Relaxed structures from a DFT study of these cases:
- interstitial Ca in CaSi2 (R-3m)
- Si on Ca's site in CaSi2 (R-3m)
- interstitial Si in CaSi2 (R-3m)
- Ca on Si's site in CaSi2 (R-3m)
- Ca vacancy in CaSi2 (R-3m)
- Si vacancy in CaSi2 (R-3m)

They can include metastable forms and reference structures, such as a clean host or a free molecule. Learned potentials proposed many of the starting structures, and made any amorphous part.

A periodic cell (Ca33Si63), relaxed in r2SCAN:
96
Lattice="0 -8.9353 10.1064 -7.7382 -4.4676 -10.1064 7.7382 -4.4676 -10.1064" pbc="T T T"
Ca -0.029 -8.931 -17.773
Si 0.054 -11.153 -15.659
Si -2.002 -7.857 -15.556
Si 1.916 -7.819 -15.619
Si -0.019 -8.94 -14.661
Ca 0.018 -11.17 -12.522
Ca -1.964 -7.835 -12.49
Ca 1.919 -7.815 -12.516
Si 0.01 -13.411 -10.517
Si -2.051 -10.061 -10.457
Si 1.931 -10.053 -10.509
Si -3.935 -6.798 -10.458
Si -0.035 -6.722 -10.494
Si 3.842 -6.693 -10.492
Si -0.001 -15.638 -9.704
Si -1.941 -12.326 -9.725
Si 1.934 -12.286 -9.705
Si -0.034 -8.982 -9.74
Si 3.847 -8.939 -9.71
Si -5.842 -5.571 -9.726
Si -1.992 -5.592 -9.74
Si 1.895 -5.607 -9.676
Si 5.753 -5.544 -9.673
Si -3.517 -8.732 -9.142
Ca 5.861 -7.84 -7.784
Ca -1.945 -14.547 -7.667
Ca 1.931 -14.522 -7.677
Ca -3.839 -11.172 -7.682
Ca -0.018 -11.18 -7.674
Ca 3.88 -11.173 -7.701
Ca -5.79 -7.791 -7.682
Ca 1.958 -7.845 -7.68
Ca -3.889 -4.478 -7.675
Ca -0.011 -4.434 -7.68
Ca 3.832 -4.489 -7.641
Ca -1.659 -7.659 -7.49
Si -3.829 -13.364 -5.552
Si 5.831 -10.082 -5.601
Si -0.009 -13.418 -5.512
Si 3.867 -13.404 -5.537
Si 1.933 -10.065 -5.521
Si -5.78 -10.038 -5.55
Si -1.892 -10.029 -5.495
Si -3.828 -6.676 -5.495
Si 3.906 -6.725 -5.545
Si -1.946 -3.346 -5.521
Si 1.932 -3.307 -5.545
Si 0.087 -6.651 -5.429
Si 5.898 -7.865 -4.679
Si -1.948 -14.534 -4.554
Si 1.934 -14.52 -4.576
Si 0.013 -11.187 -4.552
Si 3.888 -11.165 -4.598
Si -3.844 -11.142 -4.578
Si -5.768 -7.81 -4.578
Si -3.879 -4.447 -4.552
Si -1.889 -7.792 -4.514
Si 1.985 -7.828 -4.55
Si 3.767 -4.527 -4.475
Si 0.017 -4.419 -4.55
Ca 4.13 -7.102 -2.591
Ca 1.718 -2.924 -2.59
Ca -3.86 -13.386 -2.416
Ca -0.005 -13.418 -2.41
Ca 3.867 -13.404 -2.433
Ca -1.913 -10.052 -2.399
Ca 1.934 -10.067 -2.406
Ca 5.851 -10.117 -2.449
Ca -5.789 -10.044 -2.444
Ca -3.858 -6.684 -2.399
Ca -0.037 -6.723 -2.359
Ca -1.948 -3.344 -2.407
Ca 2.596 -5.202 -0.916
Si -5.805 -12.274 -0.411
Si -1.937 -12.289 -0.403
Si 1.928 -12.314 -0.386
Si 5.799 -12.289 -0.391
Si 0.027 -8.959 -0.385
Si 3.883 -9.039 -0.386
Si -3.867 -8.934 -0.4
Si -1.941 -5.549 -0.385
Si -0.084 -2.17 -0.387
Si 1.985 -7.761 0.189
Si 0.075 -4.452 0.19
Si -3.869 -11.169 0.401
Si -0.014 -11.187 0.397
Si 3.879 -11.233 0.434
Si -1.919 -7.809 0.373
Ca 1.944 -9.992 2.322
Ca 0.057 -6.669 2.307
Ca -1.933 -10.041 2.405
Si -0.012 -8.897 4.505
Si 1.942 -9.947 5.427
Si -1.921 -10.038 5.508
Si 0.023 -6.688 5.477
Ca -0.032 -8.861 7.657

A periodic cell (Ca33Si63), relaxed in r2SCAN:
96
Lattice="0 -8.9353 10.1064 -7.7382 -4.4676 -10.1064 7.7382 -4.4676 -10.1064" pbc="T T T"
Ca -0.006 -8.976 -17.792
Si 1.935 -8.03 -15.701
Si -0.028 -11.194 -15.634
Si -1.931 -7.818 -15.636
Si -0.007 -8.984 -14.698
Ca -1.923 -7.814 -12.567
Ca -0.025 -11.209 -12.533
Ca 1.935 -8.191 -12.466
Si 0.057 -6.671 -10.623
Si 3.813 -6.673 -10.621
Si 0.006 -13.409 -10.491
Si -1.94 -10.045 -10.527
Si -3.864 -6.712 -10.527
Si 1.934 -10.142 -10.427
Si 0.003 -8.909 -9.761
Si 3.865 -8.911 -9.759
Si -1.909 -5.599 -9.761
Si 5.778 -5.599 -9.761
Si -1.943 -12.283 -9.73
Si -3.87 -8.938 -9.707
Si -5.804 -5.596 -9.73
Si 1.935 -5.586 -9.681
Si 0.048 -15.611 -9.618
Si 1.934 -12.347 -9.617
Ca -1.971 -14.507 -7.684
Ca -3.866 -11.173 -7.679
Ca -0.031 -11.147 -7.684
Ca 3.898 -11.149 -7.682
Ca -5.804 -7.816 -7.679
Ca -1.934 -7.82 -7.684
Ca 1.934 -7.826 -7.686
Ca 5.802 -7.82 -7.685
Ca -3.863 -4.509 -7.685
Ca -0.006 -4.467 -7.686
Ca 3.874 -4.466 -7.687
Ca 1.933 -14.523 -7.498
Si -0.18 -13.301 -5.592
Si 4.043 -13.305 -5.584
Si -3.903 -13.417 -5.528
Si -5.803 -10.053 -5.527
Si 1.935 -10.059 -5.529
Si -1.94 -10.02 -5.527
Si 5.81 -10.02 -5.528
Si -3.842 -6.726 -5.527
Si -0.005 -6.706 -5.534
Si 3.873 -6.706 -5.534
Si -1.938 -3.35 -5.529
Si 1.934 -3.348 -5.534
Si -1.979 -14.504 -4.591
Si -3.866 -11.173 -4.586
Si -0.036 -11.142 -4.591
Si 3.906 -11.142 -4.59
Si -5.804 -7.816 -4.586
Si -1.935 -7.821 -4.577
Si 1.934 -7.819 -4.589
Si 5.803 -7.821 -4.578
Si -3.862 -4.515 -4.591
Si 0.001 -4.471 -4.589
Si 3.868 -4.47 -4.588
Ca 1.926 -14.53 -4.19
Ca 1.935 -10.066 -2.46
Ca -1.945 -3.346 -2.46
Ca -3.914 -13.407 -2.427
Ca -0.319 -13.219 -2.36
Ca 4.183 -13.223 -2.362
Ca -5.804 -10.054 -2.428
Ca -1.954 -10.015 -2.427
Ca 5.822 -10.016 -2.427
Ca -3.845 -6.74 -2.427
Ca 0.003 -6.701 -2.437
Ca 3.865 -6.701 -2.438
Ca 1.934 -3.357 -2.438
Si 1.933 -12.352 -0.514
Si -5.804 -12.281 -0.385
Si -3.875 -8.941 -0.384
Si 0.01 -8.937 -0.42
Si 3.859 -8.937 -0.42
Si -1.93 -5.578 -0.42
Si 1.934 -5.587 -0.397
Si -0.005 -2.245 -0.421
Si -2.01 -12.245 -0.321
Si 5.876 -12.246 -0.324
Si 0.021 -11.187 0.348
Si 3.846 -11.187 0.346
Si -1.926 -7.815 0.378
Si 1.934 -7.82 0.4
Si 0 -4.47 0.4
Si -3.92 -11.142 0.489
Ca 1.934 -10.056 2.422
Ca -1.901 -10.04 2.424
Ca -0.002 -6.704 2.427
Si 0.033 -8.949 4.578
Si 1.934 -10.055 5.528
Si -1.891 -10.036 5.516
Si -0.003 -6.705 5.52
Ca 0.043 -8.94 7.679

A periodic cell (Ca33Si63), relaxed in r2SCAN:
96
Lattice="0 -8.9353 10.1064 -7.7382 -4.4676 -10.1064 7.7382 -4.4676 -10.1064" pbc="T T T"
Ca 0.009 -8.925 -17.815
Si 0.04 -11.161 -15.715
Si 1.935 -7.8 -15.65
Si -1.924 -7.794 -15.634
Si 0.007 -8.937 -14.712
Ca 0.08 -11.161 -12.563
Ca -1.922 -7.794 -12.52
Ca 1.935 -7.799 -12.546
Si 0.012 -13.39 -10.524
Si -1.838 -9.995 -10.5
Si 1.935 -10.031 -10.504
Si -3.834 -6.696 -10.498
Si 0.021 -6.666 -10.499
Si 3.849 -6.666 -10.499
Si -3.891 -8.989 -9.921
Si 0.001 -15.619 -9.712
Si 1.935 -12.268 -9.712
Si -1.903 -12.243 -9.732
Si 0.061 -8.895 -9.68
Si 3.809 -8.895 -9.68
Si -5.803 -5.585 -9.739
Si -1.925 -5.546 -9.716
Si 1.935 -5.523 -9.684
Si 5.796 -5.546 -9.716
Ca -5.803 -7.867 -7.806
Ca -1.981 -7.84 -7.791
Ca 5.851 -7.84 -7.791
Ca -1.933 -14.481 -7.681
Ca 1.935 -14.499 -7.683
Ca -3.85 -11.177 -7.687
Ca 0.019 -11.13 -7.674
Ca 3.852 -11.13 -7.674
Ca -3.877 -4.458 -7.708
Ca -0.033 -4.458 -7.686
Ca 3.904 -4.458 -7.686
Ca 1.935 -7.759 -7.648
Si -5.803 -10.063 -5.556
Si -1.947 -10.089 -5.558
Si 5.817 -10.089 -5.558
Si -3.908 -6.693 -5.608
Si -0.039 -6.705 -5.553
Si 3.909 -6.705 -5.552
Si -3.867 -13.434 -5.501
Si 0.009 -13.37 -5.519
Si 3.862 -13.37 -5.519
Si 1.935 -9.959 -5.458
Si -1.943 -3.326 -5.528
Si 1.935 -3.434 -5.434
Si -2.021 -7.86 -4.685
Si 5.892 -7.86 -4.685
Si -1.911 -14.505 -4.558
Si 1.935 -14.503 -4.583
Si -3.879 -11.187 -4.584
Si 0.006 -11.134 -4.561
Si 3.864 -11.134 -4.561
Si -5.803 -7.828 -4.636
Si -3.874 -4.469 -4.606
Si -0.033 -4.49 -4.556
Si 3.903 -4.49 -4.556
Si 1.935 -7.686 -4.484
Ca -0.473 -6.711 -2.597
Ca 4.344 -6.712 -2.597
Ca -5.803 -10.051 -2.45
Ca -3.948 -6.693 -2.457
Ca -3.858 -13.404 -2.405
Ca 0.011 -13.375 -2.416
Ca 3.86 -13.375 -2.416
Ca -1.942 -10.05 -2.422
Ca 5.813 -10.05 -2.422
Ca 1.935 -10.002 -2.391
Ca -1.946 -3.326 -2.414
Ca 1.935 -3.29 -2.364
Ca 1.935 -6.329 -0.918
Si -5.803 -12.272 -0.407
Si -1.933 -12.265 -0.409
Si 5.803 -12.265 -0.409
Si 1.935 -12.229 -0.395
Si -3.879 -8.923 -0.418
Si 0.054 -8.812 -0.356
Si 3.817 -8.812 -0.356
Si -2.03 -5.527 -0.394
Si -0.034 -2.228 -0.392
Si 0.023 -4.521 0.185
Si -3.868 -11.152 0.395
Si -0.022 -11.099 0.359
Si 3.892 -11.099 0.359
Si -1.964 -7.775 0.375
Si 1.935 -8.205 0.961
Ca -1.934 -10.013 2.425
Ca -0.017 -6.71 2.419
Ca 1.935 -10.353 2.609
Si -0.001 -8.966 4.606
Si -1.956 -10.038 5.548
Si 0.011 -6.719 5.522
Si 1.935 -10.087 5.586
Ca -0.009 -8.937 7.701

A periodic cell (Ca31Si65), relaxed in r2SCAN:
96
Lattice="0 -8.9353 10.1064 -7.7382 -4.4676 -10.1064 7.7382 -4.4676 -10.1064" pbc="T T T"
Ca -0.004 -8.921 -17.778
Si -0.014 -11.172 -15.629
Si -1.943 -7.817 -15.622
Si 1.929 -7.818 -15.618
Si -0.004 -8.937 -14.662
Ca 0.007 -11.21 -12.524
Ca -1.945 -7.818 -12.513
Ca 1.929 -7.819 -12.517
Si 0.053 -13.433 -10.578
Si -1.931 -10.066 -10.496
Si 1.929 -10.056 -10.509
Si -3.885 -6.682 -10.496
Si -0.006 -6.699 -10.497
Si 3.864 -6.699 -10.496
Si 0.001 -15.63 -9.701
Si -1.893 -12.31 -9.709
Si 1.929 -12.291 -9.701
Si -3.869 -8.929 -9.714
Si -0.002 -8.936 -9.699
Si 3.86 -8.936 -9.699
Si -1.942 -5.577 -9.699
Si 1.929 -5.582 -9.693
Si 5.8 -5.577 -9.698
Si -5.809 -5.527 -9.708
Ca -1.93 -14.521 -7.672
Ca 1.929 -14.517 -7.671
Ca -3.838 -11.187 -7.739
Ca 0.003 -11.173 -7.672
Ca 3.855 -11.173 -7.672
Ca -5.809 -7.772 -7.739
Ca -1.937 -7.814 -7.68
Ca 1.929 -7.815 -7.671
Ca 5.795 -7.813 -7.68
Ca -3.876 -4.454 -7.671
Ca -0.006 -4.465 -7.671
Ca 3.863 -4.465 -7.671
Si -5.809 -10.049 -5.688
Si -3.884 -13.404 -5.524
Si -0.007 -13.399 -5.512
Si 3.865 -13.399 -5.511
Si -1.941 -10.039 -5.524
Si 1.929 -10.046 -5.516
Si 5.799 -10.039 -5.523
Si -3.866 -6.705 -5.523
Si -0.001 -6.696 -5.522
Si 3.858 -6.696 -5.522
Si 1.929 -3.353 -5.522
Si -1.937 -3.35 -5.515
Si -1.943 -14.513 -4.556
Si 1.929 -14.517 -4.561
Si -0.011 -11.166 -4.556
Si 3.868 -11.166 -4.556
Si -3.916 -11.142 -4.632
Si -5.809 -7.863 -4.631
Si -1.934 -7.812 -4.572
Si 1.929 -7.815 -4.563
Si 5.791 -7.811 -4.572
Si -3.877 -4.469 -4.556
Si -0.006 -4.465 -4.563
Si 3.863 -4.465 -4.563
Si -5.81 -10.05 -3.121
Ca -3.906 -13.367 -2.418
Ca -0.009 -13.398 -2.411
Ca 3.867 -13.398 -2.41
Ca -1.985 -10.039 -2.418
Ca 1.929 -10.043 -2.406
Ca 5.843 -10.039 -2.418
Ca -3.888 -6.743 -2.417
Ca -0.008 -6.7 -2.414
Ca 3.865 -6.7 -2.415
Ca -1.935 -3.351 -2.406
Ca 1.929 -3.345 -2.414
Si -5.809 -12.216 -0.471
Si -3.932 -8.966 -0.471
Si -1.946 -12.28 -0.403
Si 1.929 -12.282 -0.39
Si 5.804 -12.28 -0.403
Si -0.025 -8.931 -0.39
Si 3.883 -8.931 -0.39
Si -1.949 -5.599 -0.389
Si 1.929 -5.582 -0.397
Si 0.005 -2.215 -0.389
Si -3.881 -11.162 0.405
Si -0.011 -11.167 0.407
Si 3.869 -11.167 0.407
Si -1.988 -7.843 0.398
Si 1.929 -7.822 0.392
Si -0.011 -4.462 0.393
Ca -1.95 -10.053 2.435
Ca 1.929 -10.053 2.427
Ca -0.043 -6.72 2.368
Si 0.004 -8.937 4.584
Si 1.929 -10.057 5.534
Si 0.036 -6.675 5.475
Si -1.937 -10.045 5.551
Ca 0.026 -8.899 7.689
